Relaxed crystal structures

La2Rh3C2 (P63/mmc), relaxed in r2SCAN:
{"group": "P6_3/mmc", "cell": {"a": 5.434, "c": 8.689}, "sites": [["La", "4f", "1/3", "2/3", 0.0721], ["Rh", "6h", 0.8314, 0.6628, 0.25], ["C", "4e", 0, 0, 0.0791]]}

La2Rh3C2 (P2/m), relaxed in r2SCAN:
{"group": "P2/m", "cell": {"a": 5.151, "b": 4.108, "c": 5.933, "beta": 93.56}, "sites": [["La", "2n", 0.7722, 0.5, 0.261], ["Rh", "1d", 0.5, 0, 0], ["Rh", "2m", 0.2495, 0, 0.3892], ["C", "2m", 0.1118, 0, 0.0644]]}

La2Rh3C2 (Cm), relaxed in r2SCAN:
{"group": "Cm", "cell": {"a": 15.865, "b": 3.991, "c": 4.017, "beta": 98.24}, "sites": [["La", "2a", 0, 0, 0], ["La", "2a", 0.2516, 0, 0.8572], ["Rh", "2a", 0.4198, 0, 0.4466], ["Rh", "2a", 0.6516, 0, 0.2839], ["Rh", "2a", 0.8194, 0, 0.4075], ["C", "2a", 0.5451, 0, 0.5394], ["C", "2a", 0.6138, 0, 0.7827]]}

La2Rh3C2 (P1), relaxed in r2SCAN:
{"group": "P1", "cell": {"a": 5.558, "b": 5.57, "c": 38.093, "alpha": 88.21, "beta": 89.26, "gamma": 89.84}, "sites": [["La", "1a", 0.669, 0.809, 0.8921], ["La", "1a", 0.1732, 0.3072, 0.8966], ["C", "1a", 0.1635, 0.7923, 0.9091], ["C", "1a", 0.6746, 0.2951, 0.9127], ["C", "1a", 0.0435, 0.6967, 0.9366], ["C", "1a", 0.564, 0.1989, 0.9413], ["Rh", "1a", 0.368, 0.9046, 0.9535], ["Rh", "1a", 0.7754, 0.5082, 0.9581], ["La", "1a", 0.9463, 0.0282, 0.9857], ["Rh", "1a", 0.5046, 0.2148, 0.003], ["Rh", "1a", 0.5326, 0.7095, 0.0135], ["La", "1a", 0.0527, 0.5078, 0.0322], ["Rh", "1a", 0.2579, 0.9979, 0.0566], ["Rh", "1a", 0.7545, 1.0042, 0.058], ["La", "1a", 0.5288, 0.4852, 0.0818], ["Rh", "1a", 0.0104, 0.2375, 0.105], ["Rh", "1a", 0.0071, 0.7355, 0.105], ["La", "1a", 0.501, 0.9777, 0.1293], ["Rh", "1a", 0.2557, 0.4764, 0.1536], ["Rh", "1a", 0.7571, 0.4745, 0.1542], ["La", "1a", -0.0016, 0.9703, 0.1779], ["Rh", "1a", 0.4999, 0.2145, 0.2021], ["Rh", "1a", 0.5, 0.7148, 0.2022], ["La", "1a", 0.0027, 0.4606, 0.2261], ["Rh", "1a", 0.2442, 0.9544, 0.2505], ["Rh", "1a", 0.7447, 0.9543, 0.2506], ["La", "1a", 0.5006, 0.4495, 0.2742], ["Rh", "1a", -0.0102, 0.1962, 0.2991], ["Rh", "1a", -0.0099, 0.6968, 0.2996], ["La", "1a", 0.4693, 0.9396, 0.3218], ["Rh", "1a", 0.2517, 0.4326, 0.346], ["Rh", "1a", 0.7457, 0.4345, 0.3486], ["La", "1a", 0.947, 0.9338, 0.3708], ["Rh", "1a", 0.4834, 0.6881, 0.3959], ["Rh", "1a", 0.4844, 0.1717, 0.3977], ["La", "1a", 0.0548, 0.4266, 0.4156], ["Rh", "1a", 0.6294, 0.425, 0.4536], ["Rh", "1a", 0.2508, 0.9023, 0.4509], ["La", "1a", 0.7123, 0.9073, 0.4834], ["La", "1a", 0.1961, 0.3931, 0.4971], ["C", "1a", 0.1958, 0.8951, 0.5039], ["C", "1a", 0.6893, 0.4017, 0.5058], ["C", "1a", 0.0909, 0.8037, 0.5336], ["C", "1a", 0.6056, 0.2875, 0.5353], ["Rh", "1a", 0.3553, 0.031, 0.5522], ["Rh", "1a", 0.8441, 0.5486, 0.5525], ["La", "1a", 0.8458, 0.0287, 0.5899], ["La", "1a", 0.3443, 0.5256, 0.5915], ["C", "1a", 0.349, 0.0261, 0.6067], ["C", "1a", 0.8503, 0.5323, 0.607], ["C", "1a", 0.4413, 0.9187, 0.6358], ["C", "1a", 0.9418, 0.4205, 0.6357], ["Rh", "1a", 0.186, 0.1655, 0.6536], ["Rh", "1a", 0.6856, 0.665, 0.6538], ["La", "1a", 0.687, 0.1537, 0.6917], ["La", "1a", 0.1867, 0.6541, 0.692], ["C", "1a", 0.1784, 0.1572, 0.7081], ["C", "1a", 0.6766, 0.6568, 0.7083], ["C", "1a", 0.2801, 0.2434, 0.737], ["C", "1a", 0.7788, 0.7444, 0.7371], ["Rh", "1a", 0.0273, 0.987, 0.7548], ["Rh", "1a", 0.5299, 0.4838, 0.7551], ["La", "1a", 0.5274, 0.9812, 0.793], ["La", "1a", 0.0293, 0.482, 0.7932], ["C", "1a", 0.0185, 0.9746, 0.8091], ["C", "1a", 0.5226, 0.4658, 0.8099], ["C", "1a", 0.9278, 0.0755, 0.8382], ["C", "1a", 0.4202, 0.5631, 0.8383], ["Rh", "1a", 0.176, 0.8142, 0.8548], ["Rh", "1a", 0.6788, 0.3163, 0.8572]]}

La2Rh3C2 (Cmmm), relaxed in r2SCAN:
{"group": "Cmmm", "cell": {"a": 9.188, "b": 13.818, "c": 4.032}, "sites": [["La", "2a", 0, 0, 0], ["La", "2b", 0.5, 0, 0], ["La", "4e", 0.25, 0.25, 0], ["Rh", "4j", 0, 0.1907, 0.5], ["Rh", "8q", 0.2406, 0.0888, 0.5], ["C", "8q", 0.072, 0.343, 0.5]]}

LaRh2 (P6/mmm), relaxed in r2SCAN:
{"group": "P6/mmm", "cell": {"a": 4.284, "c": 4.158}, "sites": [["La", "1a", 0, 0, 0], ["Rh", "2d", "1/3", "2/3", 0.5]]}

La2Rh3C2 (C2/m), relaxed in r2SCAN:
{"group": "C2/m", "cell": {"a": 13.736, "b": 4, "c": 5.053, "beta": 112.82}, "sites": [["La", "4i", 0.6218, 0, 0.8968], ["Rh", "2c", 0, 0, 0.5], ["Rh", "4i", 0.1842, 0, 0.4206], ["C", "4i", 0.0317, 0, 0.1397]]}

La8Rh13C6 (P1), no spin, relaxed in r2SCAN:
{"group": "P1", "cell": {"a": 5.498, "b": 5.516, "c": 15.937, "alpha": 92.37, "beta": 89.6, "gamma": 87.53}, "sites": [["Rh", "1a", 0.5, 0.25, 0], ["Rh", "1a", 0.4858, 0.7413, 0.0068], ["La", "1a", 0.9632, 0.5508, 0.0464], ["Rh", "1a", 0.2548, 0.0301, 0.1179], ["Rh", "1a", 0.7634, 0.0318, 0.1107], ["La", "1a", 0.4505, 0.5281, 0.1779], ["Rh", "1a", 0.9854, 0.3023, 0.2295], ["Rh", "1a", 0.9999, 0.7859, 0.2345], ["La", "1a", 0.5663, 0.0413, 0.2839], ["Rh", "1a", 0.1349, 0.0842, 0.3709], ["Rh", "1a", 0.7689, 0.54, 0.3662], ["La", "1a", 0.2291, 0.5791, 0.4429], ["La", "1a", 0.7038, 0.0589, 0.4818], ["C", "1a", 0.7121, 0.5655, 0.4928], ["C", "1a", 0.1996, 0.0854, 0.4968], ["C", "1a", 0.6068, 0.501, 0.5644], ["C", "1a", 0.1263, 0.9845, 0.5678], ["Rh", "1a", 0.8909, 0.7257, 0.6044], ["Rh", "1a", 0.3491, 0.2694, 0.6071], ["La", "1a", 0.3805, 0.7698, 0.697], ["La", "1a", 0.8567, 0.2599, 0.7062], ["Rh", "1a", 0.9532, 0.6575, 0.7937], ["C", "1a", 0.3586, 0.2843, 0.738], ["C", "1a", 0.4592, 0.1786, 0.8039], ["Rh", "1a", 0.618, 0.9288, 0.866], ["Rh", "1a", 0.3814, 0.5069, 0.8649], ["La", "1a", 0.0842, 0.0544, 0.9171]]}

La2Rh3C2 (P1), relaxed in r2SCAN:
{"group": "P1", "cell": {"a": 5.544, "b": 5.575, "c": 41.904, "alpha": 87.58, "beta": 91, "gamma": 89.13}, "sites": [["Rh", "1a", 0.5, 0.25, 0], ["Rh", "1a", 0.4845, 0.752, 0.9976], ["La", "1a", 1.0103, 0.4897, 0.0212], ["Rh", "1a", 0.2519, 0.979, 0.0425], ["Rh", "1a", 0.7511, 0.9768, 0.044], ["La", "1a", 0.5145, 0.4705, 0.0653], ["Rh", "1a", 0.0136, 0.2109, 0.0872], ["Rh", "1a", 0.0181, 0.712, 0.0874], ["La", "1a", 0.5156, 0.9531, 0.1091], ["Rh", "1a", 0.2712, 0.4444, 0.1315], ["Rh", "1a", 0.7707, 0.4461, 0.1312], ["La", "1a", 0.0227, 0.9383, 0.1536], ["Rh", "1a", 0.5285, 0.1824, 0.1756], ["Rh", "1a", 0.5277, 0.6825, 0.1753], ["La", "1a", 0.0349, 0.4252, 0.1973], ["Rh", "1a", 0.283, 0.9173, 0.2195], ["Rh", "1a", 0.7837, 0.9155, 0.2196], ["La", "1a", 0.544, 0.4098, 0.2411], ["Rh", "1a", 0.0383, 0.1542, 0.2637], ["Rh", "1a", 0.0405, 0.6548, 0.2642], ["La", "1a", 0.5239, 0.8961, 0.2843], ["Rh", "1a", 0.3113, 0.3862, 0.3065], ["Rh", "1a", 0.806, 0.3911, 0.3089], ["La", "1a", 0.012, 0.888, 0.3291], ["Rh", "1a", 0.5501, 0.6406, 0.3517], ["Rh", "1a", 0.5587, 0.1239, 0.3536], ["La", "1a", 0.1289, 0.376, 0.3698], ["Rh", "1a", 0.7111, 0.3784, 0.4045], ["Rh", "1a", 0.3337, 0.8508, 0.4021], ["La", "1a", 0.8016, 0.8584, 0.4315], ["La", "1a", 0.2872, 0.3419, 0.4439], ["C", "1a", 0.2901, 0.8434, 0.4503], ["C", "1a", 0.7826, 0.3514, 0.452], ["C", "1a", 0.192, 0.7503, 0.4773], ["C", "1a", 0.7058, 0.2355, 0.4788], ["Rh", "1a", 0.4597, 0.9772, 0.494], ["Rh", "1a", 0.9478, 0.4949, 0.4943], ["La", "1a", 0.958, 0.9719, 0.5284], ["La", "1a", 0.4566, 0.4689, 0.5298], ["C", "1a", 0.465, 0.9685, 0.5437], ["C", "1a", 0.9659, 0.4742, 0.5439], ["C", "1a", 0.564, 0.8578, 0.5701], ["C", "1a", 0.0642, 0.3593, 0.57], ["Rh", "1a", 0.3121, 0.1031, 0.5865], ["Rh", "1a", 0.8122, 0.6029, 0.5868], ["La", "1a", 0.8214, 0.0881, 0.6212], ["La", "1a", 0.3215, 0.5883, 0.6214], ["C", "1a", 0.3159, 0.0902, 0.6361], ["C", "1a", 0.816, 0.5902, 0.6362], ["C", "1a", 0.4233, 0.1743, 0.6624], ["C", "1a", 0.9232, 0.6744, 0.6625], ["Rh", "1a", 0.1768, 0.9147, 0.6785], ["Rh", "1a", 0.6764, 0.4144, 0.6784], ["La", "1a", 0.6845, 0.9079, 0.7133], ["La", "1a", 0.1842, 0.4078, 0.7133], ["C", "1a", 0.1804, 0.8944, 0.7282], ["C", "1a", 0.6795, 0.3946, 0.7281], ["C", "1a", 0.0896, 0.9915, 0.7544], ["C", "1a", 0.5899, 0.4926, 0.7543], ["Rh", "1a", 0.3471, 0.7367, 0.7711], ["Rh", "1a", 0.8469, 0.2373, 0.7708], ["La", "1a", 0.8457, 0.7279, 0.8059], ["La", "1a", 0.3477, 0.2282, 0.8058], ["C", "1a", 0.3553, 0.7151, 0.8204], ["C", "1a", 0.8568, 0.2185, 0.8204], ["C", "1a", 0.255, 0.6174, 0.8468], ["C", "1a", 0.7573, 0.1191, 0.8468], ["Rh", "1a", 0.5, 0.8828, 0.8614], ["Rh", "1a", 0.0187, 0.3605, 0.8626], ["La", "1a", 0.0051, 0.8367, 0.8955], ["La", "1a", 0.5447, 0.3891, 0.895], ["C", "1a", 0.0428, 0.3329, 0.9155], ["C", "1a", 0.2145, 0.1855, 0.9298], ["Rh", "1a", 0.4436, 0.9171, 0.9358], ["Rh", "1a", 0.7549, 0.5339, 0.9541], ["Rh", "1a", 0.2525, 0.4979, 0.9548], ["La", "1a", 0.9386, 0.0067, 0.9765]]}

LaRh2 (I41/amd), relaxed in r2SCAN:
{"group": "I4_1/amd", "origin": 1, "cell": {"a": 4.261, "c": 14.596}, "sites": [["La", "4a", 0, 0, 0], ["Rh", "8e", 0, 0, 0.4155]]}

La2Rh3C2 (P21/c), relaxed in r2SCAN:
{"group": "P2_1/c", "cell": {"a": 6.231, "b": 14.387, "c": 5.779, "beta": 105.66}, "sites": [["La", "4e", 0.0994, 0.1739, 0.3939], ["La", "4e", 0.2682, 0.5731, 0.7379], ["Rh", "4e", 0.2381, 0.0933, 0.8845], ["Rh", "4e", 0.36, 0.578, 0.2669], ["Rh", "4e", 0.4335, 0.7489, 0.5743], ["C", "4e", 0.0855, 0.003, 0.6005], ["C", "4e", 0.4128, 0.1805, 0.1328]]}

La2Rh3C2 (P1), no spin, relaxed in r2SCAN:
{"group": "P1", "cell": {"a": 5.537, "b": 5.472, "c": 39.276, "alpha": 88.86, "beta": 89.39, "gamma": 90.59}, "sites": [["Rh", "1a", 0, 0, 0], ["Rh", "1a", -0.0006, 0.5012, 0], ["La", "1a", 0.4852, 0.7465, 0.0213], ["Rh", "1a", 0.2416, 0.2439, 0.0469], ["Rh", "1a", 0.7416, 0.2429, 0.0456], ["La", "1a", 0.97, 0.7405, 0.0745], ["Rh", "1a", 0.4884, 0.9873, 0.0949], ["Rh", "1a", 0.4865, 0.4901, 0.0947], ["C", "1a", 0.3203, 0.7322, 0.1258], ["C", "1a", 0.1893, 0.7318, 0.1542], ["C", "1a", 0.646, 0.2334, 0.1255], ["C", "1a", 0.73, 0.24, 0.1564], ["La", "1a", 0.2221, 0.2291, 0.1643], ["La", "1a", 0.7023, 0.7307, 0.1694], ["Rh", "1a", 0.1994, 0.7154, 0.2073], ["Rh", "1a", 0.7184, 0.2219, 0.208], ["C", "1a", 0.4609, 0.465, 0.2234], ["C", "1a", 0.9552, 0.9589, 0.2251], ["C", "1a", 0.3541, 0.5588, 0.2514], ["C", "1a", 0.8496, 0.0502, 0.2532], ["La", "1a", 0.8545, 0.5565, 0.2684], ["La", "1a", 0.3556, 0.0602, 0.2672], ["Rh", "1a", 0.3495, 0.5518, 0.3046], ["Rh", "1a", 0.8486, 0.049, 0.306], ["C", "1a", 0.5995, 0.7977, 0.3236], ["C", "1a", 0.1041, 0.2974, 0.323], ["C", "1a", 0.5002, 0.6886, 0.3515], ["C", "1a", 1.0071, 0.1899, 0.3513], ["La", "1a", 0.9964, 0.6928, 0.3666], ["La", "1a", 0.4972, 0.192, 0.3668], ["Rh", "1a", 0.4913, 0.6811, 0.405], ["Rh", "1a", 1.0009, 0.1828, 0.4042], ["C", "1a", 0.2454, 0.931, 0.4231], ["C", "1a", 0.743, 0.4276, 0.4211], ["C", "1a", 0.3385, 0.8326, 0.4521], ["C", "1a", 0.838, 0.3313, 0.4498], ["La", "1a", 0.8378, 0.8278, 0.462], ["La", "1a", 0.3397, 0.3252, 0.4661], ["Rh", "1a", 0.8419, 0.3226, 0.5018], ["Rh", "1a", 0.347, 0.8147, 0.5048], ["La", "1a", 0.8476, 0.8129, 0.5479], ["C", "1a", 0.8478, 0.3112, 0.5515], ["C", "1a", 0.8789, 0.3055, 0.5847], ["C", "1a", 0.3348, 0.8124, 0.5559], ["C", "1a", 0.2327, 0.8122, 0.5871], ["La", "1a", 0.3564, 0.3105, 0.5651], ["Rh", "1a", 0.0358, 0.0521, 0.6176], ["Rh", "1a", 0.0344, 0.5556, 0.6169], ["La", "1a", 0.5501, 0.8025, 0.6417], ["Rh", "1a", 0.284, 0.2973, 0.6651], ["Rh", "1a", 0.7796, 0.2979, 0.6659], ["La", "1a", 0.0355, 0.7925, 0.6919], ["Rh", "1a", 0.5243, 0.0431, 0.7131], ["Rh", "1a", 0.523, 0.5398, 0.7132], ["La", "1a", 0.0205, 0.2871, 0.7377], ["Rh", "1a", 0.2704, 0.785, 0.7612], ["Rh", "1a", 0.7703, 0.7851, 0.761], ["La", "1a", 0.5171, 0.2815, 0.7849], ["Rh", "1a", 0.0153, 0.0275, 0.8089], ["Rh", "1a", 0.0158, 0.5279, 0.8088], ["La", "1a", 0.5135, 0.7746, 0.8327], ["Rh", "1a", 0.2617, 0.2711, 0.8564], ["Rh", "1a", 0.7612, 0.2713, 0.8563], ["La", "1a", 0.0096, 0.7676, 0.8799], ["Rh", "1a", 0.5084, 0.0139, 0.9039], ["Rh", "1a", 0.5084, 0.5146, 0.9039], ["La", "1a", 0.007, 0.2608, 0.9279], ["Rh", "1a", 0.2521, 0.7575, 0.9515], ["Rh", "1a", 0.7531, 0.7574, 0.9518], ["La", "1a", 0.5035, 0.2539, 0.9751]]}
